Relaxed point defects in BiScS2 (C2/c)

Each is one defect in a periodic cell, named by the atoms that it adds and removes. Nearby atoms may have rearranged, and its site needn't be the most stable one. Unless it was free, the lattice is the bulk crystal's, which may come from another functional.

One Bi vacancy (Bi11S24Sc12), relaxed in r2SCAN+rVV10:
47
Lattice="0 10.9652 0 -7.6448 -5.4826 -6.3176 -16.9088 21.9303 0.0038" pbc="T T T"
Sc -11.732 4.582 -6.285
Sc -11.81 8.149 -6.28
Sc -20.413 17.334 -6.27
S -10.55 2.654 -5.061
S -10.507 6.384 -5.063
S -10.583 10.045 -5.074
S -19.081 15.492 -5.061
S -19.061 19.155 -5.083
S -19.046 22.828 -5.103
Bi -7.847 -1.154 -4.738
Bi -7.847 2.076 -4.738
Bi -16.302 11.933 -4.736
Bi -16.302 15.302 -4.736
Bi -16.302 19.086 -4.736
S -13.542 8.19 -4.389
S -13.557 11.863 -4.369
S -13.522 15.492 -4.411
S -22.02 21.01 -4.397
S -22.054 24.584 -4.411
S -22.096 28.314 -4.408
Sc -3.963 4.582 -3.19
Sc -3.885 8.149 -3.196
Sc -12.19 17.334 -3.202
Sc -20.693 22.825 -3.152
Sc -12.264 10.023 -3.144
Sc -12.246 13.683 -3.13
Bi -16.654 21.025 -2.141
S -2.496 -0.971 -1.998
S -2.556 2.788 -1.953
S -2.586 6.344 -1.922
S -10.993 11.845 -1.88
S -10.971 15.506 -1.878
S -10.975 19.188 -1.899
Bi -8.21 8.621 -1.617
Bi -8.226 11.838 -1.631
Bi -16.748 25.069 -1.538
Bi -16.732 28.285 -1.523
S -13.966 17.328 -1.274
S -13.987 20.988 -1.276
S -13.983 24.67 -1.255
S -5.553 4.511 -1.159
S -5.494 8.271 -1.205
S -5.463 11.826 -1.235
Bi -8.305 15.542 -1.013
Sc -4.265 6.378 -0.002
Sc -12.713 19.166 -0.024
Sc -12.694 26.471 -0.011
